Relaxed crystal structures

Ti5Ga3 (P63/mcm), relaxed in r2SCAN:
{"group": "P6_3/mcm", "cell": {"a": 7.571, "c": 5.303}, "sites": [["Ti", "4d", "1/3", "2/3", 0], ["Ti", "6g", 0.239, 0, 0.25], ["Ga", "6g", 0.6059, 0, 0.25]]}

Nb5Ge3 (P63/mcm), relaxed in r2SCAN:
{"group": "P6_3/mcm", "cell": {"a": 7.676, "c": 5.305}, "sites": [["Nb", "4d", "1/3", "2/3", 0], ["Nb", "6g", 0.2498, 0, 0.25], ["Ge", "6g", 0.6089, 0, 0.25]]}

Hf3Ti2Ga3 (P63/mcm), relaxed in r2SCAN:
{"group": "P6_3/mcm", "cell": {"a": 7.838, "c": 5.448}, "sites": [["Ti", "4d", "1/3", "2/3", 0], ["Hf", "6g", 0.2425, 0, 0.25], ["Ga", "6g", 0.6006, 0, 0.25]]}

Ti3Nb2Ge3 (P63/mcm), relaxed in r2SCAN:
{"group": "P6_3/mcm", "cell": {"a": 7.641, "c": 5.302}, "sites": [["Nb", "4d", "1/3", "2/3", 0], ["Ti", "6g", 0.2603, 0, 0.25], ["Ge", "6g", 0.6198, 0, 0.25]]}

Ti2Nb3Ge3 (Cmcm), relaxed in r2SCAN:
{"group": "Cmcm", "cell": {"a": 13.503, "b": 7.453, "c": 5.18}, "sites": [["Ti", "8e", 0.1656, 0, 0], ["Nb", "4c", 0, 0.2989, 0.25], ["Nb", "8g", 0.1243, 0.6267, 0.25], ["Ge", "4c", 0, 0.9048, 0.25], ["Ge", "8g", 0.1994, 0.3019, 0.25]]}

Zr3Mo2Si3 (P63/mcm), relaxed in r2SCAN:
{"group": "P6_3/mcm", "cell": {"a": 7.728, "c": 5.254}, "sites": [["Mo", "4d", "1/3", "2/3", 0], ["Zr", "6g", 0.2513, 0, 0.25], ["Si", "6g", 0.6013, 0, 0.25]]}

Ti3Ta2Ge3 (P63/mcm), relaxed in r2SCAN:
{"group": "P6_3/mcm", "cell": {"a": 7.62, "c": 5.305}, "sites": [["Ta", "4d", "1/3", "2/3", 0], ["Ti", "6g", 0.2608, 0, 0.25], ["Ge", "6g", 0.6192, 0, 0.25]]}

Ti2Nb3Ga3 (P63/mcm), relaxed in r2SCAN:
{"group": "P6_3/mcm", "cell": {"a": 7.663, "c": 5.188}, "sites": [["Ti", "4d", "1/3", "2/3", 0], ["Nb", "6g", 0.2375, 0, 0.25], ["Ga", "6g", 0.6002, 0, 0.25]]}

Hf3Nb2Si3 (P63/mcm), relaxed in r2SCAN:
{"group": "P6_3/mcm", "cell": {"a": 7.772, "c": 5.333}, "sites": [["Nb", "4d", "1/3", "2/3", 0], ["Hf", "6g", 0.2529, 0, 0.25], ["Si", "6g", 0.6069, 0, 0.25]]}
